Relaxed structures: Pt3Sn with Ag on 4 of 15 Pt sites

The cell and atoms relaxed within their starting symmetry. The learned potential PET-MAD chose the sites of any additives.

The crystal (Ag4Pt11Sn5), relaxed in r2SCAN:
{"group": "P-1", "cell": {"a": 5.688, "b": 7.052, "c": 9.147, "alpha": 73.76, "beta": 72.45, "gamma": 88.54}, "sites": [["Ag", "2i", 0.1957, 0.2993, 0.6007], ["Ag", "2i", 0.407, 0.0927, 0.1998], ["Pt", "1c", 0, 0.5, 0], ["Pt", "1e", 0.5, 0.5, 0], ["Pt", "1f", 0.5, 0, 0.5], ["Pt", "2i", 0.0922, 0.9007, 0.8008], ["Pt", "2i", 0.1088, 0.3948, 0.2984], ["Pt", "2i", 0.3025, 0.2027, 0.9012], ["Pt", "2i", 0.3026, 0.6958, 0.4028], ["Sn", "1b", 0, 0, 0.5], ["Sn", "2i", 0.194, 0.7941, 0.0987], ["Sn", "2i", 0.3908, 0.6, 0.7036]]}
